Relaxed point defects in Ba2InPaO6 (R-3)

Each is one defect in a periodic cell, named by the atoms that it adds and removes. Nearby atoms may have rearranged, and its site needn't be the most stable one. Unless it was free, the lattice is the bulk crystal's, which may come from another functional.

K in place of one Ba atom (Ba11In6KO36Pa6, charge +1), loosely relaxed in HSE06:
60
Lattice="3.0553 1.764 -9.8925 -3.0553 8.82 -4.9463 6.1107 7.056 4.9463" pbc="T T T"
K -0.138 10.774 -11.285
O 3.354 10.634 -11.208
O 1.25 8.578 -10.56
In 3.048 12.355 -9.908
O 0.455 8.972 -9.34
O 2.935 3.589 -8.795
O 4.722 11.615 -8.689
O 2.917 14.14 -8.651
Ba 6.002 14.083 -8.736
O 4.665 6.036 -8.619
O 1.609 6.352 -8.647
Ba 3.147 8.78 -8.543
O 1.703 11.456 -8.48
Pa 0.055 10.586 -7.519
Pa 3.033 5.282 -7.425
Pa 6.121 10.585 -7.418
O -1.559 9.639 -6.474
O 1.402 9.472 -6.282
O 6.474 12.426 -6.321
O 4.488 4.323 -6.178
O 1.37 4.609 -6.179
Ba 6.088 7.035 -6.152
O 3.243 7.058 -6.19
O 7.544 9.525 -6.194
Ba 2.989 12.339 -6.186
Ba -0.024 6.997 -6.067
O 4.496 9.93 -6.143
O 4.433 14.716 -6.089
In -0.011 3.521 -4.911
In 3.038 8.803 -4.931
In 6.052 13.916 -4.948
O 1.66 2.854 -3.671
Ba 3.102 5.322 -3.733
O 1.574 7.664 -3.707
O 7.696 7.773 -3.73
O -1.372 8.095 -3.732
O 4.672 8.07 -3.695
O 2.801 10.541 -3.684
Ba 6.13 10.469 -3.652
Ba -0.03 10.617 -3.678
O 1.652 13.368 -3.749
O 4.736 13.011 -3.618
O -0.344 5.308 -3.536
Pa 3.041 12.317 -2.464
Pa 6.134 7.035 -2.438
Pa -0.037 7.112 -2.407
Ba 0.095 3.422 -1.274
O 4.429 6.267 -1.295
O 3.153 3.4 -1.183
O 1.309 6.015 -1.179
Ba 3.101 8.791 -1.241
O 6.182 8.796 -1.235
O 4.423 11.277 -1.167
O 1.404 11.682 -1.239
O 3.226 14.055 -1.218
In 3.025 5.262 -0.002
In 3.066 15.846 -0.017
O 2.91 7.043 1.25
Ba 5.954 7.014 1.229
O 4.723 9.441 1.248

K in place of one Ba atom (Ba11In6KO36Pa6, charge -1), loosely relaxed in HSE06:
60
Lattice="3.0553 1.764 -9.8925 -3.0553 8.82 -4.9463 6.1107 7.056 4.9463" pbc="T T T"
In 0.001 10.582 -14.835
O 1.423 8.072 -11.179
K -0.008 10.577 -11.134
O 3.324 10.569 -11.113
In 0.004 7.057 -9.89
In 3.048 12.341 -9.892
O 2.828 3.586 -8.743
O 1.701 6.394 -8.672
Ba 3.052 8.806 -8.657
O 4.765 11.714 -8.681
O 4.738 5.967 -8.6
O -0.226 8.782 -8.599
O 2.831 14.129 -8.649
Ba 6.124 14.126 -8.641
O 1.73 11.258 -8.539
Pa 3.056 5.267 -7.413
Pa -0.001 10.581 -7.434
Pa 6.106 10.579 -7.422
O 1.346 4.631 -6.253
O -1.692 9.921 -6.255
O 4.459 4.258 -6.152
O 3.264 7.04 -6.182
Ba 6.086 7.034 -6.175
Ba -0.01 7.058 -6.193
O 7.464 9.454 -6.179
O 4.413 9.916 -6.246
Ba 3.035 12.341 -6.205
O 6.338 12.309 -6.161
O 4.415 14.738 -6.151
O 1.341 9.475 -6.133
In 0.011 3.523 -4.947
In 3.048 8.814 -4.947
O -1.324 8.149 -3.804
O 1.66 2.903 -3.674
O -0.23 5.319 -3.733
Ba 3.07 5.289 -3.698
O 7.751 7.694 -3.739
O 4.747 8.152 -3.745
Ba -0.005 10.577 -3.7
O 2.814 10.59 -3.71
Ba 6.139 10.577 -3.69
O 4.745 12.975 -3.666
O 1.703 13.469 -3.739
O 1.7 7.7 -3.645
Pa -0.011 7.066 -2.47
Pa 6.133 7.06 -2.466
Pa 3.058 12.345 -2.473
Ba -0.006 3.526 -1.252
O 4.426 6.369 -1.309
Ba 3.064 8.805 -1.255
O 1.373 11.697 -1.288
O 3.294 14.1 -1.252
O 3.285 3.488 -1.201
O 1.372 5.937 -1.227
O 6.24 8.795 -1.223
O 4.401 11.24 -1.194
In 3.055 5.288 -0.002
O 2.815 7.085 1.202
Ba 6.132 7.069 1.25
O 4.738 9.487 1.303

K in place of one Ba atom (Ba11In6KO36Pa6, atomic moments summing to 0.9 μB), loosely relaxed in HSE06:
60
Lattice="3.0553 1.764 -9.8925 -3.0553 8.82 -4.9463 6.1107 7.056 4.9463" pbc="T T T"
O 1.416 8.045 -11.213
K -0.065 10.494 -11.134
O 3.319 10.543 -11.066
In 3.059 1.769 -9.884
In 3.127 12.316 -9.842
O 2.842 3.613 -8.711
O 1.695 6.435 -8.674
Ba 3.059 8.835 -8.671
O 4.812 11.743 -8.665
O 2.8 14.149 -8.723
O -0.228 8.806 -8.63
Ba 6.15 14.155 -8.628
O 4.737 5.974 -8.535
O 1.744 11.275 -8.529
Pa 3.019 5.298 -7.441
Pa 0.001 10.582 -7.447
Pa 6.121 10.585 -7.41
O 1.355 4.618 -6.299
O 4.416 9.879 -6.267
O 3.28 6.974 -6.15
Ba -0.046 7.068 -6.192
Ba 6.134 7.087 -6.176
O 7.484 9.48 -6.157
O -1.679 9.907 -6.249
Ba 3.041 12.335 -6.175
O 4.41 14.739 -6.183
O 4.461 4.154 -6.111
O 1.348 9.464 -6.149
O 6.332 12.293 -6.124
In 0.006 3.523 -4.956
In 3.044 8.812 -4.954
In 6.103 14.118 -4.953
O -0.187 5.334 -3.752
O 4.734 8.149 -3.756
O -1.335 8.152 -3.791
O 1.698 13.458 -3.754
O 1.663 2.901 -3.691
O 7.745 7.729 -3.724
Ba 0.023 10.574 -3.743
O 2.846 10.605 -3.733
Ba 6.093 10.569 -3.698
Ba 3.037 5.308 -3.648
O 1.688 7.743 -3.63
O 4.73 13.012 -3.646
Pa -0.012 7.068 -2.464
Pa 6.118 7.058 -2.487
Pa 3.043 12.347 -2.473
Ba -0.002 3.532 -1.291
O 4.426 6.344 -1.332
Ba 3.089 8.8 -1.251
O 1.316 11.676 -1.341
O 3.261 3.476 -1.189
O 1.375 5.934 -1.224
O 6.207 8.796 -1.235
O 4.391 11.26 -1.183
O 3.257 14.097 -1.238
In 3.053 5.288 0.001
O 2.846 7.09 1.201
Ba 6.134 7.067 1.233
O 4.759 9.511 1.331
